Relaxed structures: KTiF2Cl2

One point defect at a time was put into KTiF2Cl2: K vacancy; K interstitial. The perfect cell has 24 atoms. Its lattice was held, and the atoms relaxed.

A neutral K vacancy in KTiF2Cl2 (P4/mmm), 24-atom cell, spin-polarized, relaxed in PBEsol:
{"group": "I4/mmm", "cell": {"a": 7.796, "c": 16.29}, "sites": [["Cl", "16m", 0.2435, 0.2435, 0.3948], ["F", "16n", 0, 0.2505, 0.2476], ["K", "2b", 0, 0, 0.5], ["K", "4c", 0, 0.5, 0], ["Ti", "8f", 0.25, 0.25, 0.25]]}

A neutral K vacancy in KTiF2Cl2 (P4/mmm), 24-atom cell, spin-polarized, relaxed in r2SCAN (second run):
{"group": "I4/mmm", "cell": {"a": 7.823, "c": 16.513}, "sites": [["Cl", "16m", 0.2437, 0.2437, 0.3938], ["F", "16n", 0, 0.2482, 0.2477], ["K", "2b", 0, 0, 0.5], ["K", "4c", 0, 0.5, 0], ["Ti", "8f", 0.25, 0.25, 0.25]]}

A neutral K interstitial in KTiF2Cl2 (P4/mmm), 24-atom cell, spin-polarized, relaxed in r2SCAN:
{"group": "I4/mmm", "cell": {"a": 7.823, "c": 16.513}, "sites": [["Cl", "16m", 0.2346, 0.2346, 0.1018], ["F", "16n", 0, 0.2515, 0.2588], ["K", "2a", 0, 0, 0], ["K", "4c", 0, 0.5, 0], ["K", "4e", 0, 0, 0.3785], ["Ti", "8f", 0.25, 0.25, 0.25]]}

A neutral K interstitial in KTiF2Cl2 (P4/mmm), 24-atom cell, spin-polarized, relaxed in PBEsol:
{"group": "I4/mmm", "cell": {"a": 7.796, "c": 16.29}, "sites": [["Cl", "16m", 0.2357, 0.2357, 0.101], ["F", "16n", 0, 0.2473, 0.2571], ["K", "2a", 0, 0, 0], ["K", "4c", 0, 0.5, 0], ["K", "4e", 0, 0, 0.38], ["Ti", "8f", 0.25, 0.25, 0.25]]}
